Relaxed point defects in SiC (P3m1)

Each is one defect in a periodic cell, named by the atoms that it adds and removes. Nearby atoms may have rearranged, and its site needn't be the most stable one. Unless it was free, the lattice is the bulk crystal's, which may come from another functional.

One interstitial Be atom (BeC190Si190, charge +2), relaxed in r2SCAN:
381
Lattice="-10.7732 -7.997 0 1.539 -13.3283 0 -4.6171 2.6657 25.182" pbc="T T T"
C -7.695 -18.659 1.881
C -9.234 -15.994 1.88
C -6.156 -15.994 1.879
C -3.078 -15.993 1.88
C -7.695 -13.328 1.88
C -4.617 -13.328 1.88
C -1.539 -13.328 1.88
C -9.234 -10.663 1.88
C -6.157 -10.663 1.881
C -3.078 -10.663 1.881
C 0.001 -10.663 1.881
C -10.773 -7.997 1.88
C -7.696 -7.997 1.882
C -4.617 -7.997 1.882
C -1.539 -7.997 1.881
C -6.157 -5.331 1.882
C -3.078 -5.33 1.881
C 0 -5.331 1.88
C -1.539 -2.665 1.88
Si -9.233 -19.548 2.512
Si -7.694 -16.882 2.512
Si -4.617 -16.881 2.512
Si -9.234 -14.216 2.512
Si -6.156 -14.217 2.511
Si -3.078 -14.216 2.511
Si -10.773 -11.55 2.512
Si -7.696 -11.552 2.512
Si -4.617 -11.551 2.512
Si -1.538 -11.551 2.512
Si -9.234 -8.885 2.513
Si -6.156 -8.885 2.513
Si -3.078 -8.885 2.512
Si 0.001 -8.885 2.512
Si -7.695 -6.219 2.513
Si -4.617 -6.219 2.513
Si -1.538 -6.219 2.512
Si -3.078 -3.552 2.512
Si -1.538 -0.888 2.512
C -9.233 -19.548 4.406
C -7.694 -16.882 4.405
C -9.233 -14.216 4.405
C -6.155 -14.216 4.405
C -3.078 -14.216 4.405
C -10.773 -11.55 4.405
C -4.616 -11.55 4.405
C -1.538 -11.551 4.405
C -7.694 -11.55 4.405
C -9.233 -8.884 4.406
C -6.156 -8.884 4.406
C -3.077 -8.885 4.405
C 0.001 -8.885 4.405
C -7.695 -6.219 4.407
C -4.617 -6.219 4.406
C -1.538 -6.219 4.405
C -6.156 -3.553 4.405
C -3.078 -3.554 4.405
C -1.539 -0.888 4.405
Si -7.695 -18.659 5.028
Si -9.233 -15.993 5.027
Si -6.156 -15.993 5.027
Si -10.772 -13.328 5.027
Si -7.694 -13.328 5.026
Si -4.616 -13.328 5.026
Si -1.539 -13.328 5.027
Si -9.234 -10.662 5.027
Si -6.156 -10.662 5.027
Si -3.077 -10.662 5.027
Si 0.001 -10.662 5.027
Si -10.773 -7.997 5.027
Si -7.695 -7.997 5.028
Si -4.616 -7.997 5.028
Si -1.538 -7.997 5.027
Si -6.156 -5.33 5.028
Si -3.078 -5.331 5.027
Si -4.617 -2.665 5.027
Si -1.539 -2.665 5.027
C -9.234 -15.995 6.917
C -6.156 -15.994 6.917
C -10.773 -13.328 6.916
C -7.695 -13.328 6.916
C -4.617 -13.328 6.916
C -1.539 -13.328 6.916
C -9.233 -10.662 6.917
C -6.156 -10.662 6.917
C -3.078 -10.663 6.916
C 0.001 -10.663 6.917
C -10.773 -7.997 6.918
C -7.695 -7.996 6.919
C -4.617 -7.997 6.918
C -1.539 -7.997 6.916
C -9.233 -5.332 6.919
C -6.156 -5.331 6.919
C -3.079 -5.331 6.917
C -4.617 -2.666 6.917
C -1.539 -2.665 6.916
Si -9.234 -17.771 7.544
Si -10.773 -15.105 7.542
Si -7.696 -15.105 7.542
Si -4.617 -15.105 7.543
Si -9.234 -12.44 7.542
Si -6.156 -12.44 7.543
Si -3.078 -12.44 7.543
Si -0.001 -12.44 7.543
Si -10.774 -9.775 7.543
Si -7.695 -9.774 7.544
Si -4.617 -9.775 7.543
Si -1.539 -9.774 7.543
Si -9.235 -7.109 7.545
Si -6.156 -7.109 7.544
Si -3.077 -7.108 7.543
Si -7.695 -4.442 7.544
Si -4.617 -4.443 7.544
Si -1.539 -4.443 7.543
Si -3.078 -1.777 7.543
C -9.233 -17.773 9.446
C -10.774 -15.106 9.44
C -7.696 -15.106 9.441
C -4.617 -15.106 9.441
C -9.234 -12.441 9.44
C -6.157 -12.441 9.441
C -3.078 -12.44 9.441
C -10.773 -9.775 9.441
C -7.695 -9.773 9.445
C -4.617 -9.775 9.441
C -1.54 -9.774 9.441
C -12.313 -7.109 9.441
C -9.234 -7.109 9.446
C -6.157 -7.109 9.446
C -3.079 -7.109 9.441
C -7.696 -4.444 9.446
C -4.619 -4.444 9.445
C -1.539 -4.443 9.44
C -3.078 -1.777 9.441
Si -10.776 -18.66 10.057
Si -9.236 -15.993 10.057
Si -6.156 -15.991 10.056
Si -10.773 -13.328 10.059
Si -7.696 -13.328 10.059
Si -4.617 -13.328 10.059
Si -9.235 -10.665 10.057
Si -6.155 -10.665 10.057
Si -3.078 -10.664 10.059
Si -10.776 -7.999 10.057
Si -7.695 -7.996 10.06
Si -4.615 -7.999 10.056
Si -1.539 -7.997 10.059
Si -9.233 -5.332 10.061
Si -6.157 -5.332 10.06
Si -3.076 -5.331 10.057
Si -4.616 -2.664 10.057
Si -1.539 -2.666 10.059
Si -3.079 0 10.059
C -10.776 -18.658 11.952
C -9.237 -15.992 11.951
C -6.157 -15.991 11.952
C -10.773 -13.328 11.953
C -7.695 -13.329 11.953
C -4.617 -13.328 11.953
C -12.311 -10.662 11.953
C -9.234 -10.665 11.951
C -6.156 -10.665 11.951
C -3.078 -10.662 11.953
C -10.775 -7.998 11.952
C -7.695 -7.995 11.97
C -4.615 -7.997 11.952
C -1.539 -7.996 11.953
C -9.233 -5.332 11.97
C -6.158 -5.331 11.969
C -3.075 -5.329 11.951
C -4.615 -2.663 11.951
C -3.078 0 11.954
Si -10.775 -16.88 12.579
Si -7.698 -16.87 12.568
Si -9.235 -14.214 12.58
Si -6.156 -14.212 12.58
Si -10.774 -11.553 12.58
Si -7.695 -11.553 12.579
Si -4.615 -11.552 12.579
Si -1.541 -11.552 12.58
Si -12.316 -8.887 12.58
Si -9.243 -8.894 12.568
Si -6.146 -8.894 12.568
Si -3.074 -8.887 12.58
Si -10.785 -6.223 12.568
Si -7.695 -6.219 12.573
Si -4.605 -6.222 12.568
Si -1.536 -6.219 12.58
Si -3.075 -3.552 12.579
Si -6.153 -3.541 12.568
Si -4.617 -0.885 12.579
C -10.771 -16.883 14.479
C -12.308 -14.218 14.48
C -9.234 -14.212 14.48
C -6.156 -14.214 14.481
C -10.776 -11.553 14.48
C -4.613 -11.551 14.479
C -1.541 -11.552 14.479
C -7.695 -11.549 14.479
C -12.313 -8.886 14.481
C -9.248 -8.897 14.472
C -6.139 -8.897 14.472
C -3.075 -8.885 14.481
C -10.791 -6.227 14.472
C -7.694 -6.219 14.538
C -4.598 -6.226 14.472
C -3.079 -3.554 14.479
C -9.236 -3.534 14.472
C -6.153 -3.533 14.472
C -4.617 -0.884 14.479
Si -7.694 -8.087 15.035
Si -9.312 -5.286 15.035
Si -6.078 -5.285 15.035
Si -10.789 -18.656 15.102
Si -12.309 -15.993 15.104
Si -9.244 -15.98 15.102
Si -10.773 -13.328 15.105
Si -7.697 -13.326 15.104
Si -4.616 -13.325 15.104
Si -12.312 -10.664 15.104
Si -9.24 -10.678 15.102
Si -6.15 -10.678 15.102
Si -3.076 -10.663 15.104
Si -10.784 -8.003 15.102
Si -4.604 -8.002 15.102
Si -3.06 -5.328 15.102
Si -7.695 -2.651 15.102
Si -4.606 -2.652 15.102
Si -3.08 0 15.104
Be -7.694 -6.221 16.366
C -12.303 -15.997 16.994
C -9.222 -16.001 16.993
C -10.773 -13.329 16.994
C -7.698 -13.319 16.994
C -4.62 -13.318 16.994
C -12.321 -10.67 16.994
C -3.069 -10.666 16.993
C -9.234 -10.649 16.992
C -6.155 -10.647 16.992
C -10.792 -8.01 16.995
C -4.596 -8.007 16.994
C -7.694 -7.944 16.976
C -9.189 -5.357 16.976
C -6.202 -5.357 16.976
C -12.3 -5.34 16.992
C -3.09 -5.339 16.992
C -4.631 -2.672 16.992
C -7.696 -2.642 16.994
C -3.086 -0.007 16.994
Si -12.306 -17.772 17.628
Si -10.769 -15.106 17.627
Si -7.703 -15.086 17.63
Si -12.315 -12.444 17.627
Si -9.237 -12.436 17.627
Si -6.159 -12.434 17.628
Si -3.079 -12.44 17.628
Si -10.788 -9.791 17.63
Si -7.696 -9.782 17.628
Si -4.603 -9.788 17.631
Si -12.332 -7.115 17.631
Si -3.057 -7.113 17.63
Si -10.78 -4.44 17.628
Si -4.611 -4.44 17.627
Si -6.152 -1.757 17.631
Si -3.083 -1.783 17.628
Si -9.314 -7.155 17.69
Si -6.076 -7.155 17.69
Si -7.697 -4.35 17.69
C -12.307 -17.776 19.51
C -10.769 -15.108 19.51
C -7.695 -15.102 19.512
C -12.318 -12.445 19.509
C -9.237 -12.435 19.509
C -6.158 -12.433 19.51
C -13.859 -9.779 19.51
C -10.779 -9.777 19.511
C -7.696 -9.761 19.505
C -4.614 -9.774 19.512
C -12.314 -7.114 19.512
C -9.239 -7.112 19.532
C -6.153 -7.111 19.532
C -3.076 -7.113 19.512
C -10.762 -4.451 19.506
C -4.631 -4.451 19.505
C -7.697 -4.439 19.532
C -6.16 -1.775 19.513
C -4.618 0.887 19.511
Si -10.772 -16.884 20.145
Si -12.308 -14.221 20.147
Si -9.236 -14.212 20.148
Si -10.78 -11.556 20.147
Si -7.698 -11.551 20.144
Si -4.615 -11.553 20.149
Si -12.321 -8.892 20.15
Si -3.071 -8.891 20.15
Si -13.854 -6.224 20.15
Si -3.08 -3.558 20.144
Si -7.697 -0.881 20.15
Si -4.62 -0.887 20.15
Si -9.243 -8.899 20.16
Si -6.151 -8.898 20.161
Si -10.788 -6.222 20.161
Si -7.697 -6.221 20.163
Si -4.604 -6.222 20.16
Si -9.242 -3.543 20.161
Si -6.151 -3.544 20.161
C -10.77 -16.886 22.033
C -12.311 -14.221 22.035
C -9.235 -14.216 22.035
C -13.857 -11.557 22.033
C -10.778 -11.554 22.035
C -4.617 -11.551 22.037
C -7.698 -11.547 22.033
C -12.317 -8.89 22.037
C -9.238 -8.889 22.041
C -6.157 -8.887 22.041
C -3.076 -8.888 22.037
C -13.852 -6.223 22.037
C -10.776 -6.222 22.041
C -7.697 -6.221 22.041
C -4.617 -6.222 22.041
C -9.237 -3.554 22.042
C -6.158 -3.555 22.041
C -7.698 -0.886 22.037
C -4.621 -0.89 22.037
Si -12.31 -17.775 22.665
Si -10.772 -15.107 22.664
Si -12.316 -12.444 22.663
Si -9.237 -12.438 22.663
Si -6.158 -12.436 22.665
Si -13.856 -9.778 22.664
Si -10.779 -9.779 22.667
Si -7.697 -9.775 22.67
Si -4.614 -9.776 22.668
Si -12.316 -7.114 22.668
Si -9.237 -7.112 22.672
Si -6.156 -7.11 22.671
Si -3.075 -7.112 22.668
Si -10.774 -4.445 22.671
Si -7.697 -4.442 22.672
Si -4.619 -4.444 22.67
Si -9.236 -1.773 22.668
Si -6.159 -1.775 22.668
Si -4.619 0.887 22.666
C -13.85 -15.106 24.549
C -10.774 -15.106 24.547
C -12.313 -12.441 24.546
C -9.235 -12.44 24.546
C -6.157 -12.44 24.547
C -13.852 -9.776 24.547
C -10.775 -9.776 24.549
C -4.616 -9.775 24.549
C -12.314 -7.11 24.55
C -13.851 -4.443 24.548
C -9.236 -1.776 24.55
C -6.157 -1.776 24.549
C -4.618 0.888 24.548
C -7.696 -9.776 24.551
C -9.236 -7.11 24.552
C -6.156 -7.11 24.552
C -10.775 -4.443 24.552
C -7.697 -4.442 24.552
C -4.617 -4.443 24.551
Si -12.311 -15.995 25.178
Si -13.851 -13.329 25.178
Si -10.774 -13.329 25.176
Si -7.696 -13.327 25.177
Si -12.314 -10.665 25.177
Si -9.236 -10.664 25.178
Si -6.156 -10.663 25.178
Si -13.853 -7.999 25.178
Si -10.776 -8 25.179
Si -7.696 -7.998 25.179
Si -4.615 -7.998 25.179
Si -12.314 -5.332 25.179
Si -9.236 -5.332 25.179
Si -6.156 -5.331 25.179
Si -10.774 -2.665 25.179
Si -7.696 -2.663 25.179
Si -4.618 -2.665 25.178
Si -6.157 0.001 25.178
Si -4.616 2.665 25.178

One interstitial Be atom (BeC190Si190), relaxed in r2SCAN:
381
Lattice="-10.7732 -7.997 0 1.539 -13.3283 0 -4.6171 2.6657 25.182" pbc="T T T"
Si -7.707 -18.674 0.002
Si -9.224 -16.003 0.006
Si -6.163 -16.01 0.002
Si -3.081 -16.014 0.001
Si -4.63 -13.361 0.005
Si -1.539 -13.358 0.004
Si -7.698 -13.339 0.003
Si -9.235 -10.672 0.001
Si -6.164 -10.682 0
Si -0.002 -10.676 0.005
Si -7.717 -8.009 0.004
Si -6.172 -5.333 0.004
Si -3.079 -5.339 0.002
Si 0.007 -5.328 0.004
Si -1.542 -2.681 0.001
Si -0.009 -0.011 0.002
Si -3.084 -10.772 0.065
Si -4.7 -7.964 0.063
Si -1.462 -7.96 0.066
C -7.7 -18.671 1.888
C -9.233 -16.004 1.89
C -6.158 -16.008 1.888
C -3.079 -16.014 1.886
C -7.692 -13.339 1.888
C -4.617 -13.346 1.889
C -1.541 -13.346 1.889
C -9.23 -10.671 1.886
C -6.146 -10.67 1.881
C -3.078 -10.682 1.91
C -0.01 -10.671 1.884
C -10.777 -8.009 1.887
C -7.697 -8.009 1.888
C -4.62 -8.008 1.908
C -1.534 -8.006 1.911
C -3.077 -5.356 1.882
C -6.159 -5.345 1.888
C 0.004 -5.341 1.889
C -1.537 -2.682 1.886
Si -9.235 -19.562 2.514
Si -7.693 -16.895 2.519
Si -4.619 -16.896 2.518
Si -9.228 -14.227 2.519
Si -6.156 -14.234 2.519
Si -3.077 -14.238 2.518
Si -10.767 -11.561 2.516
Si -7.692 -11.563 2.513
Si -4.621 -11.575 2.527
Si -1.531 -11.576 2.529
Si -9.236 -8.897 2.517
Si -6.166 -8.901 2.528
Si -3.075 -8.899 2.527
Si 0.013 -8.9 2.529
Si -7.699 -6.231 2.519
Si -4.619 -6.222 2.528
Si -1.531 -6.222 2.528
Si -3.075 -3.568 2.512
Si -1.537 -0.906 2.517
C -9.23 -19.564 4.411
C -7.688 -16.898 4.414
C -9.226 -14.231 4.414
C -6.149 -14.233 4.413
C -3.071 -14.237 4.413
C -10.764 -11.566 4.411
C -7.685 -11.564 4.409
C -4.61 -11.57 4.417
C -1.53 -11.571 4.418
C -9.228 -8.899 4.412
C -6.15 -8.902 4.417
C -3.07 -8.903 4.414
C 0.009 -8.902 4.418
C -7.69 -6.235 4.413
C -4.61 -6.236 4.417
C -1.531 -6.234 4.417
C -6.15 -3.572 4.413
C -3.07 -3.575 4.408
C -1.532 -0.908 4.411
Si -7.691 -18.674 5.035
Si -9.226 -16.007 5.038
Si -6.15 -16.01 5.036
Si -10.764 -13.341 5.038
Si -7.687 -13.342 5.035
Si -4.61 -13.348 5.038
Si -1.532 -13.349 5.038
Si -9.227 -10.676 5.034
Si -6.15 -10.679 5.04
Si -3.071 -10.681 5.04
Si 0.007 -10.679 5.041
Si -10.769 -8.013 5.034
Si -7.692 -8.011 5.037
Si -4.611 -8.013 5.04
Si -1.531 -8.012 5.04
Si -6.152 -5.346 5.038
Si -3.071 -5.347 5.041
Si -4.611 -2.686 5.035
Si -1.533 -2.684 5.034
C -9.23 -16.008 6.926
C -6.152 -16.009 6.925
C -10.768 -13.343 6.926
C -7.691 -13.343 6.924
C -4.613 -13.345 6.926
C -1.535 -13.345 6.925
C -9.23 -10.677 6.923
C -6.153 -10.678 6.927
C -3.074 -10.679 6.926
C 0.004 -10.678 6.927
C -10.769 -8.012 6.923
C -7.692 -8.012 6.925
C -4.614 -8.013 6.927
C -1.535 -8.012 6.927
C -9.231 -5.347 6.925
C -6.153 -5.347 6.926
C -3.074 -5.347 6.928
C -4.613 -2.682 6.924
C -1.535 -2.682 6.923
Si -9.23 -17.786 7.556
Si -10.769 -15.119 7.556
Si -7.691 -15.12 7.556
Si -4.613 -15.122 7.555
Si -9.23 -12.454 7.555
Si -6.152 -12.456 7.556
Si -3.074 -12.457 7.556
Si 0.004 -12.456 7.556
Si -10.77 -9.789 7.554
Si -7.693 -9.789 7.556
Si -4.614 -9.79 7.556
Si -1.535 -9.79 7.556
Si -9.232 -7.123 7.555
Si -6.154 -7.123 7.556
Si -3.075 -7.124 7.556
Si -7.693 -4.457 7.556
Si -4.614 -4.458 7.556
Si -1.535 -4.457 7.556
Si -3.074 -1.794 7.555
C -10.772 -15.121 9.45
C -7.693 -15.12 9.45
C -4.615 -15.121 9.45
C -9.232 -12.455 9.449
C -6.155 -12.455 9.45
C -3.076 -12.455 9.45
C -10.771 -9.789 9.449
C -7.694 -9.789 9.45
C -4.616 -9.79 9.45
C -1.538 -9.789 9.45
C -12.31 -7.124 9.45
C -9.233 -7.124 9.45
C -1.537 -4.458 9.45
C -3.076 -1.792 9.449
C -9.232 -17.786 9.45
C -6.155 -7.124 9.451
C -3.077 -7.124 9.45
C -7.694 -4.458 9.45
C -4.616 -4.458 9.45
Si -10.771 -18.675 10.073
Si -9.232 -16.009 10.073
Si -6.154 -16.009 10.073
Si -10.771 -13.343 10.073
Si -7.694 -13.344 10.073
Si -4.616 -13.344 10.073
Si -9.233 -10.678 10.073
Si -6.155 -10.678 10.073
Si -3.077 -10.678 10.073
Si -10.772 -8.012 10.073
Si -7.694 -8.012 10.073
Si -4.616 -8.012 10.074
Si -1.538 -8.012 10.073
Si -9.233 -5.347 10.073
Si -6.155 -5.346 10.074
Si -3.076 -5.346 10.073
Si -4.615 -2.68 10.073
Si -1.537 -2.68 10.072
Si -3.076 -0.015 10.073
C -10.773 -18.674 11.961
C -9.233 -16.008 11.961
C -6.155 -16.008 11.962
C -10.772 -13.343 11.96
C -7.694 -13.343 11.961
C -4.616 -13.343 11.961
C -12.311 -10.676 11.96
C -9.233 -10.677 11.961
C -6.155 -10.677 11.961
C -3.078 -10.677 11.961
C -10.772 -8.011 11.961
C -7.695 -8.011 11.962
C -4.617 -8.011 11.962
C -1.539 -8.011 11.961
C -9.233 -5.345 11.962
C -6.156 -5.345 11.962
C -3.078 -5.345 11.96
C -4.616 -2.68 11.96
C -3.077 -0.014 11.96
Si -10.773 -16.897 12.591
Si -7.694 -16.897 12.592
Si -9.233 -14.231 12.591
Si -6.155 -14.232 12.592
Si -10.772 -11.566 12.59
Si -7.694 -11.566 12.591
Si -4.616 -11.566 12.591
Si -1.538 -11.566 12.591
Si -12.311 -8.9 12.591
Si -9.234 -8.9 12.591
Si -6.156 -8.9 12.592
Si -3.078 -8.9 12.592
Si -10.773 -6.234 12.591
Si -7.695 -6.234 12.592
Si -4.616 -6.234 12.592
Si -1.538 -6.234 12.591
Si -6.155 -3.568 12.592
Si -3.077 -3.568 12.59
Si -4.616 -0.903 12.591
C -10.773 -16.897 14.485
C -12.312 -14.231 14.484
C -9.234 -14.231 14.485
C -6.156 -14.232 14.486
C -10.773 -11.565 14.484
C -7.695 -11.565 14.485
C -4.617 -11.565 14.485
C -1.539 -11.566 14.484
C -12.311 -8.899 14.486
C -9.234 -8.899 14.486
C -6.156 -8.899 14.487
C -3.079 -8.899 14.486
C -10.773 -6.234 14.486
C -7.695 -6.234 14.487
C -4.618 -6.234 14.486
C -9.234 -3.569 14.487
C -6.156 -3.569 14.486
C -3.078 -3.568 14.484
C -4.617 -0.903 14.484
Si -10.774 -18.674 15.108
Si -12.312 -16.009 15.109
Si -9.235 -16.008 15.109
Si -10.774 -13.343 15.109
Si -7.696 -13.343 15.109
Si -4.617 -13.343 15.109
Si -12.313 -10.677 15.108
Si -9.235 -10.678 15.108
Si -6.156 -10.678 15.109
Si -3.078 -10.677 15.109
Si -10.773 -8.011 15.11
Si -7.696 -8.011 15.109
Si -4.618 -8.011 15.111
Si -9.235 -5.346 15.11
Si -6.157 -5.346 15.11
Si -3.078 -5.346 15.108
Si -7.695 -2.681 15.111
Si -4.617 -2.68 15.108
Si -3.078 -0.015 15.109
C -12.315 -16.009 16.997
C -9.237 -16.008 16.997
C -10.776 -13.343 16.997
C -7.698 -13.342 16.997
C -4.62 -13.342 16.997
C -12.315 -10.678 16.997
C -9.237 -10.677 16.996
C -6.159 -10.677 16.997
C -3.081 -10.677 16.997
C -10.773 -8.01 17.001
C -7.698 -8.01 17.001
C -4.623 -8.01 17.002
C -12.315 -5.347 16.997
C -9.237 -5.346 17.001
C -6.159 -5.345 17.001
C -3.081 -5.346 16.997
C -7.698 -2.682 17.002
C -4.62 -2.68 16.997
C -3.081 -0.015 16.997
Si -12.316 -17.787 17.622
Si -10.777 -15.12 17.622
Si -7.699 -15.119 17.621
Si -12.315 -12.455 17.622
Si -9.238 -12.455 17.622
Si -6.159 -12.455 17.622
Si -3.081 -12.455 17.623
Si -10.777 -9.79 17.621
Si -7.699 -9.791 17.619
Si -4.62 -9.79 17.621
Si -12.317 -7.125 17.621
Si -9.235 -7.122 17.625
Si -6.161 -7.122 17.625
Si -3.08 -7.124 17.621
Si -10.779 -4.457 17.619
Si -7.698 -4.46 17.625
Si -4.618 -4.456 17.62
Si -6.159 -1.79 17.622
Si -3.081 -1.792 17.622
C -12.32 -17.788 19.512
C -10.78 -15.122 19.512
C -7.701 -15.119 19.51
C -12.317 -12.456 19.512
C -9.239 -12.456 19.512
C -6.162 -12.455 19.512
C -13.856 -9.79 19.512
C -10.78 -9.792 19.51
C -7.701 -9.793 19.51
C -4.623 -9.791 19.51
C -12.32 -7.125 19.51
C -9.237 -7.123 19.528
C -6.165 -7.122 19.528
C -3.083 -7.125 19.51
C -10.782 -4.458 19.51
C -7.701 -4.46 19.528
C -4.62 -4.456 19.511
C -6.161 -1.79 19.511
C -4.624 0.873 19.512
Si -10.786 -16.896 20.145
Si -12.319 -14.231 20.144
Si -9.245 -14.231 20.144
Si -10.78 -11.569 20.145
Si -7.703 -11.571 20.146
Si -4.624 -11.568 20.146
Si -12.32 -8.902 20.144
Si -9.244 -8.912 20.134
Si -6.162 -8.911 20.134
Si -3.086 -8.902 20.144
Si -13.861 -6.235 20.145
Si -10.791 -6.232 20.133
Si -7.704 -6.234 20.146
Si -4.615 -6.231 20.134
Si -9.251 -3.562 20.134
Si -6.155 -3.561 20.134
Si -3.081 -3.567 20.145
Si -7.703 -0.901 20.144
Si -4.622 -0.901 20.145
C -10.79 -16.895 22.038
C -12.324 -14.228 22.038
C -9.251 -14.23 22.038
C -13.865 -11.562 22.04
C -10.787 -11.569 22.039
C -7.709 -11.568 22.04
C -4.631 -11.567 22.04
C -12.325 -8.898 22.038
C -9.251 -8.919 22.03
C -6.169 -8.918 22.032
C -3.094 -8.897 22.038
C -13.869 -6.231 22.038
C -10.805 -6.226 22.029
C -4.615 -6.225 22.032
C -9.265 -3.555 22.03
C -6.156 -3.554 22.031
C -7.709 -0.903 22.039
C -4.627 -0.897 22.039
C -7.713 -6.232 22.098
Si -9.326 -7.168 22.608
Si -6.093 -7.167 22.608
Si -7.709 -4.365 22.607
Si -12.327 -17.784 22.669
Si -10.788 -15.118 22.669
Si -12.324 -12.453 22.67
Si -9.248 -12.456 22.67
Si -6.167 -12.455 22.671
Si -13.863 -9.785 22.67
Si -10.796 -9.801 22.668
Si -7.708 -9.802 22.67
Si -4.62 -9.799 22.669
Si -12.339 -7.124 22.667
Si -3.076 -7.124 22.669
Si -10.797 -4.452 22.667
Si -4.62 -4.449 22.669
Si -9.252 -1.777 22.667
Si -6.161 -1.775 22.668
Si -4.629 0.877 22.67
Be -7.703 -6.234 23.936
C -9.198 -7.098 24.537
C -6.209 -7.094 24.538
C -7.701 -4.505 24.536
C -13.871 -15.111 24.552
C -10.789 -15.117 24.553
C -9.241 -12.465 24.554
C -6.161 -12.461 24.555
C -12.314 -12.449 24.554
C -13.851 -9.779 24.554
C -10.771 -9.784 24.552
C -7.703 -9.814 24.554
C -4.636 -9.779 24.553
C -12.307 -7.115 24.55
C -13.865 -4.454 24.553
C -10.799 -4.446 24.551
C -4.602 -4.441 24.553
C -9.239 -1.806 24.551
C -6.161 -1.799 24.552
C -4.622 0.878 24.554

One interstitial Co atom (C90CoSi90, charge +3, atomic moments summing to 1.6 μB), loosely relaxed in r2SCAN:
181
Lattice="9.2341 0 0 4.6171 7.997 0 0 0 25.182" pbc="T T T"
Si 4.608 2.658 0.002
Si 7.686 2.657 0.002
Si 10.763 2.658 0.002
Si 6.147 5.323 0.002
Si 9.225 5.323 0.002
Si 12.302 5.323 0.002
Si 7.686 7.988 0.002
Si 10.763 7.988 0.002
Si 13.842 7.989 0.002
C 0.005 0.002 1.885
C 3.083 0.001 1.885
C 6.161 0.001 1.886
C 1.544 2.668 1.885
C 4.622 2.667 1.886
C 7.7 2.667 1.886
C 3.083 5.333 1.886
C 6.161 5.333 1.885
C 9.239 5.333 1.886
Si 3.08 1.776 2.518
Si 6.159 1.776 2.519
Si 9.238 1.777 2.518
Si 4.62 4.443 2.519
Si 7.698 4.443 2.519
Si 10.776 4.443 2.519
Si 6.159 7.108 2.518
Si 9.237 7.108 2.519
Si 12.315 7.108 2.519
C 3.089 1.783 4.408
C 6.168 1.784 4.411
C 9.247 1.783 4.409
C 4.629 4.449 4.411
C 7.707 4.45 4.412
C 10.786 4.45 4.412
C 6.168 7.116 4.409
C 9.247 7.115 4.412
C 12.325 7.115 4.412
Si 0.012 0.006 5.029
Si 3.089 0.006 5.029
Si 6.168 0.006 5.031
Si 1.55 2.672 5.029
Si 4.625 2.67 5.027
Si 7.707 2.67 5.028
Si 3.089 5.338 5.031
Si 6.166 5.339 5.028
Si 9.245 5.337 5.031
C 0.013 0.007 6.923
C 3.089 0.005 6.921
C 6.168 0.004 6.925
C 1.549 2.672 6.921
C 4.624 2.669 6.917
C 7.708 2.668 6.919
C 3.089 5.339 6.925
C 6.166 5.34 6.92
C 9.245 5.337 6.923
Si 1.55 0.894 7.536
Si 4.627 0.889 7.538
Si 7.707 0.889 7.541
Si 3.085 3.56 7.539
Si 6.163 3.557 7.518
Si 9.243 3.559 7.538
Si 4.624 6.228 7.542
Si 7.705 6.224 7.539
Si 10.781 6.223 7.547
C 1.553 0.896 9.445
C 4.627 0.888 9.448
C 3.084 3.561 9.448
C 6.159 3.555 9.406
C 9.236 3.557 9.447
C 7.701 6.22 9.448
C 7.708 0.889 9.458
C 4.625 6.228 9.459
C 10.778 6.221 9.451
Si 3.086 0.004 10.043
Si 1.545 2.672 10.042
Si 4.634 2.675 10.015
Si 7.688 2.678 10.019
Si 6.165 5.318 10.019
Si 0.029 0.016 10.054
Si 3.083 5.342 10.064
Si 9.244 5.337 10.061
Si 10.785 7.996 10.063
C 4.666 2.695 11.913
C 7.638 2.703 11.913
C 6.16 5.26 11.915
C 0.037 0.021 12.012
C 6.169 0.005 11.964
C 10.772 2.677 11.966
C 3.088 5.341 11.965
C 9.235 5.332 11.962
C 7.704 7.992 11.969
Si 3.205 1.854 12.505
Si 9.101 1.893 12.533
Si 6.189 6.932 12.536
Si 6.155 1.776 12.584
Si 4.613 4.444 12.588
Si 7.705 4.447 12.594
Si 10.779 4.467 12.61
Si 9.258 7.102 12.611
Si 12.311 7.108 12.629
Co 1.518 0.875 13.352
C 3.035 1.75 14.467
C 6.14 1.77 14.476
C 9.215 1.786 14.493
C 4.603 4.431 14.479
C 7.688 4.438 14.484
C 10.766 4.453 14.496
C 6.155 7.082 14.496
C 9.24 7.098 14.498
C 12.301 7.102 14.505
Si 4.612 2.661 15.121
Si 7.662 2.671 15.135
Si 6.144 5.297 15.136
Si 9.223 5.325 15.137
Si 12.302 5.326 15.137
Si 10.764 7.991 15.137
Si 10.746 2.717 15.171
Si 7.725 7.946 15.172
Si 13.805 7.967 15.169
C 4.59 2.648 16.993
C 7.677 2.654 17.004
C 10.756 2.658 17.024
C 6.138 5.319 17.006
C 9.218 5.321 17.011
C 12.299 5.321 17.01
C 7.681 7.983 17.024
C 10.758 7.988 17.01
C 13.838 7.987 17.023
Si 4.603 0.874 17.649
Si 7.673 0.877 17.649
Si 3.061 3.547 17.649
Si 6.133 3.539 17.639
Si 9.209 3.546 17.65
Si 10.756 6.208 17.645
Si 1.521 0.877 17.652
Si 4.598 6.202 17.65
Si 7.677 6.2 17.651
C 1.521 0.876 19.525
C 4.598 0.876 19.523
C 7.676 0.876 19.524
C 3.06 3.541 19.522
C 6.134 3.539 19.517
C 9.213 3.541 19.524
C 4.599 6.207 19.525
C 7.675 6.205 19.524
C 10.755 6.207 19.521
Si 3.058 1.763 20.157
Si 6.135 1.762 20.156
Si 9.213 1.763 20.157
Si 4.596 4.428 20.156
Si 7.673 4.427 20.155
Si 10.752 4.429 20.155
Si 6.136 7.094 20.157
Si 9.214 7.093 20.156
Si 12.291 7.094 20.156
C 3.058 1.762 22.045
C 6.136 1.762 22.044
C 9.214 1.762 22.044
C 4.597 4.428 22.044
C 7.674 4.427 22.043
C 10.753 4.427 22.043
C 6.136 7.094 22.045
C 9.214 7.093 22.044
C 12.292 7.093 22.044
Si 1.519 0.873 22.671
Si 4.596 0.873 22.67
Si 7.675 0.873 22.67
Si 3.057 3.539 22.67
Si 6.135 3.539 22.67
Si 9.213 3.539 22.67
Si 4.597 6.205 22.67
Si 7.674 6.204 22.67
Si 10.753 6.204 22.67
C 1.533 0.883 24.554
C 4.61 0.883 24.554
C 7.688 0.882 24.554
C 3.072 3.548 24.554
C 6.149 3.548 24.554
C 9.227 3.548 24.554
C 4.61 6.214 24.554
C 7.688 6.213 24.554
C 10.766 6.214 24.554
